Relaxed surfaces of ZrS (Fm-3m)

Miller indices refer to the conventional cell with roughly a = 5.2 Å. A slab's termination, or an adsorbate's site, needn't be the most stable one. Unless it was free, the lattice is the bulk crystal's, which may come from another functional.

A (100) slab (6 S and 6 Zr atoms), relaxed in r2SCAN with the first 4 atoms held:
12
Lattice="3.6939 0 0 0 3.6939 0 0 0 28.0598" pbc="T T F"
Zr 0 0 12.724
S 1.847 1.847 12.724
S 0 0 15.336
Zr 1.847 1.847 15.336
S 1.847 1.847 6.986
Zr 0 0 7.63
Zr 1.847 1.847 9.665
S 0 0 10.138
S 1.847 1.847 17.922
Zr 0 0 18.395
Zr 1.847 1.847 20.43
S 0 0 21.074
